Relaxed structures: Fm-3m Rh2P(100) on Fm-3m NaCl(100)

5 cells of Rh2P(100) on 5 of NaCl(100), with [03-1] along [01-3]; the film is strained by +1.0% and +1.0% in the plane and −0.2% along its normal. The learned potential PET-MAD placed the film on the substrate, for up to three pairs of terminations. DFT then relaxed up to 6 Å on each side of the interface, with the rest of the substrate held and the rest of the film rigid, and the same atoms of each slab alone.

The interface (35 Cl, 35 Na, 25 P and 50 Rh atoms), relaxed in r2SCAN+rVV10:
145
Lattice="3.9255 7.8509 0 -7.8509 3.9255 0 0 0 44.8" pbc="T T F"
Cl -1.96 1.96 6.771
Cl -5.885 5.886 6.771
Cl -1.96 5.886 6.771
Cl 1.966 5.886 6.771
Cl -1.96 9.811 6.771
Na -7.848 3.925 6.877
Na -3.922 3.925 6.877
Na 0.003 3.924 6.877
Na -3.922 7.85 6.877
Na 0.003 7.85 6.877
Na -1.952 1.968 9.585
Cl -7.848 3.925 9.616
Cl -3.923 3.925 9.616
Cl 0.002 3.925 9.616
Na -5.877 5.893 9.585
Na -1.952 5.893 9.585
Na 1.974 5.893 9.585
Cl -3.923 7.85 9.616
Cl 0.003 7.85 9.616
Na -1.952 9.819 9.585
Na 0 0 12.383
Cl -1.963 1.963 12.383
Na -3.926 3.925 12.383
Na 0 3.925 12.383
Cl -5.888 5.888 12.383
Cl -1.963 5.888 12.383
Cl 1.963 5.888 12.383
Na -3.925 7.851 12.383
Na 0 7.851 12.383
Cl -1.963 9.814 12.383
Cl 0 0 15.159
Na -1.963 1.963 15.159
Cl -3.926 3.925 15.159
Cl 0 3.925 15.159
Na -5.888 5.888 15.159
Na -1.963 5.888 15.159
Na 1.963 5.888 15.159
Cl -3.925 7.851 15.159
Cl 0 7.851 15.159
Na -1.963 9.814 15.159
Na 0 0 17.935
Cl -1.963 1.963 17.935
Na -3.926 3.925 17.935
Na 0 3.925 17.935
Cl -5.888 5.888 17.935
Cl -1.963 5.888 17.935
Cl 1.963 5.888 17.935
Na -3.925 7.851 17.935
Na 0 7.851 17.935
Cl -1.963 9.814 17.935
Cl -0.018 0.016 20.712
Na -1.961 1.981 20.724
Cl -3.944 3.909 20.71
Cl -0.002 3.946 20.703
Na -5.895 5.895 20.652
Na -1.976 5.878 20.727
Na 1.985 5.882 20.72
Cl -3.917 7.835 20.724
Cl -0.005 7.856 20.728
Na -2.001 9.815 20.739
Na -4.015 3.949 23.444
Na 0.076 3.93 23.447
Cl -5.909 5.892 23.38
Na -0.003 7.851 23.422
Na 0.011 0.104 23.489
Cl 2.036 5.878 23.52
Na -3.989 7.748 23.54
Cl -1.965 2.048 23.559
Cl -1.973 5.828 23.567
Cl -2.077 9.819 23.583
Rh -5.927 5.996 25.938
Rh -0.861 2.456 26.008
Rh -6.245 3.166 26.001
Rh 2.259 4.929 25.979
Rh -3.144 5.595 26.005
Rh -3.537 2.814 26.097
Rh -0.477 5.227 26.071
Rh 2.702 7.58 26.114
Rh -2.684 8.377 26.081
Rh 0.007 7.924 26.189
P 0.76 3.63 27.231
P -4.756 4.449 27.248
P -3.957 9.913 27.31
P -2.359 1.296 27.402
P -1.639 6.774 27.379
Rh -5.928 6.001 28.645
Rh -0.804 2.479 28.688
Rh -3.576 2.87 28.721
Rh -6.321 3.263 28.675
Rh 2.311 4.815 28.666
Rh -0.428 5.212 28.708
Rh -3.198 5.603 28.686
Rh 2.716 7.567 28.735
Rh -2.798 8.355 28.72
Rh -0.044 7.968 28.77
P 0.366 0.907 30.058
P -2.002 4.042 30.063
P 1.142 6.379 30.07
P -4.376 7.175 30.055
P -1.23 9.55 30.071
Rh -0.828 2.471 31.416
Rh -3.576 2.863 31.416
Rh -6.323 3.256 31.416
Rh 2.313 4.826 31.416
Rh -0.435 5.218 31.416
Rh -3.183 5.611 31.416
Rh -5.931 6.003 31.416
Rh 2.705 7.574 31.416
Rh -0.043 7.966 31.416
Rh -2.791 8.359 31.416
P -2.398 1.293 32.787
P 0.742 3.648 32.787
P -4.753 4.433 32.787
P -1.613 6.789 32.787
P -3.968 9.929 32.787
Rh -0.829 2.468 34.145
Rh -3.576 2.861 34.144
Rh -6.324 3.253 34.145
Rh 2.312 4.823 34.145
Rh -0.436 5.216 34.144
Rh -3.184 5.608 34.145
Rh -5.932 6.002 34.144
Rh 2.704 7.572 34.144
Rh -0.044 7.963 34.145
Rh -2.791 8.357 34.144
P 0.349 0.899 35.493
P -2.006 4.039 35.493
P 1.134 6.395 35.493
P -4.361 7.18 35.493
P -1.221 9.535 35.493
Rh -0.827 2.469 36.881
Rh -3.576 2.861 36.881
Rh -6.323 3.255 36.881
Rh 2.313 4.825 36.881
Rh -0.436 5.216 36.881
Rh -3.183 5.61 36.881
Rh -5.932 6.001 36.881
Rh 2.705 7.572 36.881
Rh -0.042 7.965 36.881
Rh -2.791 8.357 36.881
P -2.398 1.291 38.062
P 0.743 3.646 38.062
P -4.753 4.431 38.062
P -1.612 6.787 38.062
P -3.968 9.927 38.062

The strained slab of Fm-3m Rh2P(100) alone (25 P and 50 Rh atoms), relaxed in r2SCAN+rVV10:
75
Lattice="3.9255 7.8509 0 -7.8509 3.9255 0 0 0 25.6" pbc="T T F"
Rh -0.832 2.47 6.786
Rh -3.58 2.862 6.786
Rh -6.328 3.255 6.786
Rh 2.308 4.825 6.786
Rh -0.44 5.217 6.786
Rh -3.187 5.61 6.786
Rh -5.936 6.002 6.786
Rh 2.7 7.573 6.786
Rh -0.047 7.966 6.786
Rh -2.795 8.358 6.786
P -2.402 1.292 8.034
P 0.738 3.647 8.034
P -4.758 4.432 8.034
P -1.617 6.787 8.034
P -3.973 9.928 8.034
Rh -0.833 2.469 9.437
Rh -3.581 2.861 9.437
Rh -6.329 3.254 9.437
Rh 2.308 4.824 9.437
Rh -0.44 5.216 9.437
Rh -3.188 5.609 9.437
Rh -5.936 6.002 9.437
Rh 2.7 7.572 9.437
Rh -0.048 7.964 9.437
Rh -2.796 8.357 9.437
P 0.345 0.898 10.793
P -2.011 4.039 10.793
P 1.13 6.394 10.793
P -4.366 7.179 10.793
P -1.226 9.534 10.793
Rh -0.833 2.468 12.148
Rh -3.581 2.861 12.148
Rh -6.329 3.253 12.148
Rh 2.307 4.823 12.148
Rh -0.441 5.216 12.148
Rh -3.188 5.609 12.148
Rh -5.936 6.001 12.148
Rh 2.7 7.571 12.148
Rh -0.048 7.964 12.148
Rh -2.796 8.356 12.148
P -2.403 1.29 13.52
P 0.737 3.646 13.52
P -4.759 4.431 13.52
P -1.618 6.786 13.52
P -3.974 9.926 13.52
Rh -0.834 2.465 14.877
Rh -3.582 2.859 14.876
Rh -6.33 3.251 14.877
Rh 2.306 4.821 14.877
Rh -0.441 5.214 14.876
Rh -3.189 5.606 14.877
Rh -5.937 5.999 14.876
Rh 2.699 7.569 14.876
Rh -0.049 7.961 14.877
Rh -2.797 8.354 14.876
P 0.344 0.896 16.226
P -2.011 4.037 16.226
P 1.129 6.392 16.226
P -4.367 7.177 16.226
P -1.226 9.532 16.226
Rh -0.833 2.467 17.613
Rh -3.582 2.859 17.613
Rh -6.328 3.252 17.613
Rh 2.308 4.822 17.613
Rh -0.441 5.214 17.613
Rh -3.188 5.607 17.613
Rh -5.937 5.999 17.613
Rh 2.699 7.569 17.613
Rh -0.048 7.962 17.613
Rh -2.797 8.354 17.613
P -2.403 1.289 18.794
P 0.737 3.644 18.794
P -4.758 4.429 18.794
P -1.618 6.784 18.794
P -3.973 9.925 18.794

The interface (35 Cl, 35 Na, 25 P and 50 Rh atoms), relaxed in r2SCAN+rVV10:
145
Lattice="3.9255 7.8509 0 -7.8509 3.9255 0 0 0 46.08" pbc="T T F"
Cl -1.96 1.96 7.098
Cl -5.885 5.886 7.098
Cl -1.96 5.886 7.098
Cl 1.966 5.886 7.098
Cl -1.96 9.811 7.098
Na -7.848 3.925 7.204
Na -3.922 3.925 7.204
Na 0.003 3.924 7.204
Na -3.922 7.85 7.204
Na 0.003 7.85 7.204
Na -1.952 1.968 9.912
Cl -7.848 3.925 9.943
Cl -3.923 3.925 9.943
Cl 0.002 3.925 9.943
Na -5.877 5.893 9.912
Na -1.952 5.893 9.912
Na 1.974 5.893 9.912
Cl -3.923 7.85 9.943
Cl 0.003 7.85 9.943
Na -1.952 9.819 9.912
Na 0 0 12.71
Cl -1.963 1.963 12.71
Na -3.926 3.925 12.71
Na 0 3.925 12.71
Cl -5.888 5.888 12.71
Cl -1.963 5.888 12.71
Cl 1.963 5.888 12.71
Na -3.925 7.851 12.71
Na 0 7.851 12.71
Cl -1.963 9.814 12.71
Cl 0 0 15.486
Na -1.963 1.963 15.486
Cl -3.926 3.925 15.486
Cl 0 3.925 15.486
Na -5.888 5.888 15.486
Na -1.963 5.888 15.486
Na 1.963 5.888 15.486
Cl -3.925 7.851 15.486
Cl 0 7.851 15.486
Na -1.963 9.814 15.486
Na 0 0 18.262
Cl -1.963 1.963 18.262
Na -3.926 3.925 18.262
Na 0 3.925 18.262
Cl -5.888 5.888 18.262
Cl -1.963 5.888 18.262
Cl 1.963 5.888 18.262
Na -3.925 7.851 18.262
Na 0 7.851 18.262
Cl -1.963 9.814 18.262
Cl -7.848 3.924 21.046
Cl -3.925 3.927 21.047
Cl -0.003 3.924 21.044
Na -5.889 5.889 21.045
Cl -3.927 7.852 21.047
Na -1.962 1.96 21.058
Na -1.965 5.89 21.068
Na 1.961 5.888 21.06
Cl -0.002 7.85 21.051
Na -1.961 9.814 21.065
Cl -1.95 1.947 23.849
Na -3.915 3.917 23.809
Na -0.02 3.929 23.806
Cl -5.892 5.889 23.842
Na -0.004 7.841 23.821
Na -3.922 7.865 23.812
Na -3.929 11.758 23.811
Cl -1.983 5.89 23.872
Cl 1.954 5.872 23.853
Cl -1.952 9.828 23.871
P -3.258 2.607 26.977
P -0.12 4.969 26.966
P -5.619 5.752 26.997
P 3.017 7.317 26.968
P -2.473 8.107 26.973
Rh 1.057 3.397 28.137
Rh -1.69 3.787 28.133
Rh -4.439 4.18 28.134
Rh -7.188 4.573 28.136
Rh 1.449 6.143 28.139
Rh -1.297 6.537 28.137
Rh -4.046 6.928 28.136
Rh 1.842 8.888 28.138
Rh -0.904 9.283 28.137
Rh -3.653 9.675 28.135
P -2.865 5.357 29.549
P -2.084 10.851 29.55
P -0.515 2.218 29.55
P 0.273 7.712 29.551
P -5.223 8.501 29.55
Rh 1.058 3.394 30.892
Rh -1.69 3.787 30.892
Rh -4.438 4.18 30.89
Rh -7.185 4.573 30.891
Rh 1.451 6.143 30.896
Rh -1.297 6.534 30.894
Rh -4.046 6.928 30.891
Rh 1.842 8.891 30.894
Rh -0.906 9.282 30.893
Rh -3.653 9.675 30.893
P -3.26 2.609 32.259
P -0.12 4.965 32.259
P -5.615 5.75 32.259
P 3.021 7.32 32.259
P -2.475 8.105 32.259
Rh 1.058 3.394 33.631
Rh -1.69 3.787 33.631
Rh -4.438 4.18 33.631
Rh -7.185 4.572 33.631
Rh 1.451 6.142 33.631
Rh -1.297 6.535 33.631
Rh -4.045 6.927 33.631
Rh 1.843 8.89 33.631
Rh -0.905 9.283 33.631
Rh -3.653 9.675 33.631
P -0.512 2.219 34.998
P -6.008 3.004 34.998
P -2.867 5.359 34.998
P 0.273 7.714 34.998
P -5.223 8.499 34.998
Rh 1.058 3.395 36.343
Rh -1.689 3.789 36.342
Rh -4.438 4.18 36.343
Rh -7.185 4.574 36.342
Rh 1.451 6.144 36.342
Rh -1.297 6.536 36.343
Rh -4.045 6.929 36.342
Rh 1.843 8.891 36.343
Rh -0.904 9.284 36.342
Rh -3.653 9.676 36.343
P -3.255 2.616 37.754
P -0.114 4.971 37.754
P -5.61 5.756 37.754
P 3.026 7.326 37.754
P -2.47 8.111 37.754
Rh -2.079 1.041 38.975
Rh 1.061 3.396 38.975
Rh -1.684 3.793 38.974
Rh -4.434 4.181 38.975
Rh -7.18 4.578 38.974
Rh 1.456 6.148 38.974
Rh -1.294 6.537 38.975
Rh -4.04 6.933 38.974
Rh -0.899 9.288 38.974
Rh -3.649 9.677 38.975

The strained slab of Fm-3m Rh2P(100) alone (25 P and 50 Rh atoms), relaxed in r2SCAN+rVV10:
75
Lattice="3.9255 7.8509 0 -7.8509 3.9255 0 0 0 25.6" pbc="T T F"
P -3.256 2.609 6.8
P -0.116 4.964 6.8
P -5.612 5.749 6.8
P 3.024 7.319 6.8
P -2.471 8.104 6.801
Rh -2.079 1.038 7.958
Rh 1.062 3.394 7.958
Rh -1.686 3.787 7.958
Rh -4.434 4.179 7.958
Rh -7.182 4.572 7.958
Rh 1.454 6.142 7.958
Rh -1.293 6.534 7.958
Rh -4.041 6.927 7.958
Rh -0.901 9.282 7.958
Rh -3.649 9.675 7.958
P -0.508 2.216 9.373
P -6.004 3.001 9.373
P -2.863 5.356 9.373
P 0.277 7.712 9.373
P -5.219 8.497 9.373
Rh -2.078 1.038 10.714
Rh 1.062 3.394 10.714
Rh -1.685 3.786 10.714
Rh -4.433 4.179 10.714
Rh -7.181 4.571 10.714
Rh 1.455 6.142 10.714
Rh -1.293 6.534 10.714
Rh -4.041 6.927 10.714
Rh -0.9 9.282 10.714
Rh -3.648 9.674 10.714
P -3.256 2.609 12.08
P -0.115 4.964 12.08
P -5.611 5.749 12.08
P 3.025 7.319 12.08
P -2.47 8.104 12.08
Rh -2.078 1.039 13.452
Rh 1.062 3.394 13.452
Rh -1.685 3.786 13.452
Rh -4.433 4.179 13.452
Rh -7.181 4.572 13.452
Rh 1.455 6.142 13.452
Rh -1.293 6.534 13.452
Rh -4.041 6.927 13.452
Rh -0.9 9.282 13.452
Rh -3.648 9.675 13.452
P -0.508 2.218 14.819
P -6.004 3.003 14.819
P -2.863 5.358 14.819
P 0.277 7.714 14.819
P -5.218 8.499 14.819
Rh -2.078 1.04 16.164
Rh 1.062 3.395 16.164
Rh -1.685 3.788 16.163
Rh -4.433 4.18 16.164
Rh -7.181 4.573 16.163
Rh 1.455 6.144 16.163
Rh -1.293 6.535 16.164
Rh -4.04 6.929 16.163
Rh -0.9 9.284 16.163
Rh -3.648 9.675 16.164
P -3.251 2.615 17.575
P -0.11 4.97 17.575
P -5.606 5.755 17.575
P 3.03 7.326 17.575
P -2.465 8.111 17.575
Rh -2.075 1.04 18.796
Rh 1.066 3.396 18.796
Rh -1.68 3.792 18.795
Rh -4.43 4.181 18.796
Rh -7.176 4.577 18.795
Rh 1.46 6.147 18.795
Rh -1.29 6.536 18.796
Rh -4.035 6.933 18.795
Rh -0.895 9.288 18.795
Rh -3.645 9.676 18.796
